Relaxed surfaces of Nd4CdS5F4 (P4/nmm)

Miller indices refer to the conventional cell with roughly a = 3.9 Å, c = 33.2 Å. A slab's termination, or an adsorbate's site, needn't be the most stable one. Unless it was free, the lattice is the bulk crystal's, which may come from another functional.

A (115) slab (10 Cd, 40 F, 40 Nd and 50 S atoms), relaxed in r2SCAN with the first 44 atoms held:
140
Lattice="5.5672 0 0 2.7836 36.0519 0 0 0 27.4827" pbc="T T F"
S 5.567 30.018 11.572
S 5.567 1.454 11.688
Nd 2.784 15.826 11.667
Nd 5.567 23.323 11.787
S 2.784 9.185 11.906
Nd 2.784 30.811 11.903
Nd 2.784 2.246 12.019
Cd 5.567 9.394 11.993
Cd 2.784 11.613 12.922
Nd 5.567 18.761 12.896
S 5.567 11.822 13.009
Nd 2.784 26.248 13.012
Nd 5.567 33.736 13.127
Nd 5.567 5.181 13.248
S 2.784 19.553 13.227
S 5.567 27.041 13.343
S 2.784 34.528 13.459
S 2.784 5.911 13.553
F 1.392 16.763 13.568
F 4.175 16.763 13.568
F 4.175 24.249 13.683
F 6.959 24.249 13.683
F 4.175 31.736 13.799
F 6.959 31.736 13.799
F 1.392 3.17 13.915
F 4.175 3.17 13.915
S 2.784 14.022 13.93
S 5.567 21.456 14.024
S 2.784 28.944 14.139
Nd 5.567 14.751 14.235
S 2.784 0.379 14.255
Nd 2.784 22.249 14.355
S 5.567 8.11 14.473
Nd 5.567 29.736 14.471
Nd 5.567 1.171 14.587
Cd 2.784 8.319 14.561
Cd 5.567 10.539 15.49
Nd 2.784 17.686 15.463
S 2.784 10.748 15.577
Nd 5.567 25.174 15.579
Nd 2.784 32.661 15.695
Nd 2.784 4.107 15.815
S 5.567 18.479 15.795
S 2.784 25.966 15.911
S 5.567 14.257 7.788
S 2.784 21.755 7.895
S 5.567 29.221 8.03
S 5.567 0.637 8.139
Cd 2.784 13.993 8.07
Nd 5.567 21.041 8.064
S 2.784 7.945 8.211
Nd 2.784 28.499 8.189
Nd 5.567 35.968 8.303
Nd 5.567 7.423 8.422
F 4.305 19.01 8.487
F 6.83 19.01 8.487
F 4.052 26.465 8.607
F 7.083 26.465 8.607
F 4.3 33.941 8.727
F 6.834 33.941 8.727
F 1.253 5.337 8.815
F 4.315 5.337 8.815
S 2.784 16.336 8.854
S 5.567 23.671 8.907
S 2.784 31.142 9.022
S 2.784 2.567 9.134
Nd 5.567 16.961 9.104
Nd 2.784 24.406 9.22
S 5.567 10.179 9.276
Nd 5.567 31.881 9.347
Nd 5.567 3.285 9.444
Cd 2.784 10.173 9.519
Cd 5.567 12.745 9.992
S 2.784 12.671 10.249
Nd 2.784 19.774 10.234
Nd 5.567 27.253 10.356
Nd 2.784 6.082 10.541
Nd 2.784 34.737 10.476
S 5.567 20.662 10.742
S 2.784 28.148 10.861
F 4.195 17.85 11.032
F 6.94 17.85 11.032
S 5.567 35.633 10.976
S 5.567 6.986 11.066
F 4.157 25.334 11.12
F 6.978 25.334 11.12
F 4.193 32.82 11.234
F 6.941 32.82 11.234
F 1.371 4.229 11.348
F 4.196 4.229 11.348
S 5.567 15.052 11.34
S 2.784 22.527 11.413
S 5.567 4.88 16.143
F 1.371 15.704 16.135
F 4.196 15.704 16.135
S 5.567 33.458 16.07
F 4.157 23.165 16.248
F 6.977 23.165 16.248
S 5.567 12.946 16.416
F 4.194 30.651 16.363
F 6.941 30.651 16.363
F 1.373 2.082 16.45
F 4.195 2.082 16.451
S 2.784 20.351 16.507
S 5.567 27.837 16.622
S 2.784 35.322 16.741
Nd 2.784 13.851 16.942
Nd 5.567 21.247 17.007
Nd 2.784 28.731 17.126
Nd 2.784 0.159 17.249
S 2.784 7.261 17.234
Cd 5.567 7.188 17.49
Cd 2.784 9.76 17.964
Nd 5.567 16.648 18.039
Nd 2.784 24.104 18.136
S 5.567 9.753 18.206
S 2.784 17.365 18.348
Nd 5.567 31.578 18.262
Nd 5.567 2.971 18.379
S 5.567 24.843 18.461
S 2.784 3.596 18.629
S 2.784 32.313 18.576
F 1.253 14.595 18.668
F 4.315 14.595 18.668
F 4.051 22.044 18.756
F 7.084 22.044 18.756
F 4.299 29.519 18.875
F 6.835 29.519 18.875
F 1.262 0.923 18.996
F 4.305 0.923 18.996
Nd 5.567 12.509 19.061
Nd 2.784 20.016 19.18
S 2.784 11.988 19.272
S 5.567 19.295 19.343
Nd 5.567 27.486 19.294
Cd 2.784 5.94 19.413
Nd 2.784 34.944 19.419
S 2.784 26.763 19.453
S 5.567 34.23 19.587
S 5.567 5.675 19.695
